Relaxed surfaces of In2Bi2Te5 (P-3m1)

Miller indices refer to the conventional cell with roughly a = 4.4 Å, c = 17.4 Å. A slab's termination, or an adsorbate's site, needn't be the most stable one. Unless it was free, the lattice is the bulk crystal's, which may come from another functional.

A (0001) slab (2 Bi, 2 In and 5 Te atoms), relaxed in r2SCAN+rVV10:
9
Lattice="4.4116 0 0 -2.2058 3.8206 0 0 0 28.9941" pbc="T T F"
Te 2.206 1.274 7.22
Bi 0 0 8.903
Te 0 2.547 10.973
In 2.206 1.274 12.746
Te 0 0 14.497
In 0 2.547 16.248
Te 2.206 1.274 18.021
Bi 0 0 20.092
Te 0 2.547 21.775
